Relaxed surfaces of Ti3TaN4 (Pm-3m)

Miller indices refer to the conventional cell with roughly a = 4.3 Å. A slab's termination, or an adsorbate's site, needn't be the most stable one. Unless it was free, the lattice is the bulk crystal's, which may come from another functional.

A (100) slab (12 N, 3 Ta and 9 Ti atoms), relaxed in r2SCAN with the first 8 atoms held:
24
Lattice="4.2803 0 0 0 4.2803 0 0 0 25.6007" pbc="T T F"
N 0 0 11.73
Ti 2.14 0 11.73
Ti 0 2.14 11.73
N 2.14 2.14 11.73
Ta 0 0 13.87
N 2.14 0 13.87
N 0 2.14 13.87
Ti 2.14 2.14 13.87
N 0 0 7.374
N 2.14 2.14 7.422
Ti 2.14 0 7.567
Ti 0 2.14 7.567
Ta 0 0 9.576
N 2.14 0 9.586
N 0 2.14 9.586
Ti 2.14 2.14 9.612
N 0 0 16.012
Ti 2.14 0 16.013
Ti 0 2.14 16.013
N 2.14 2.14 16
Ta 0 0 18.019
Ti 2.14 2.14 17.997
N 2.14 0 18.252
N 0 2.14 18.252
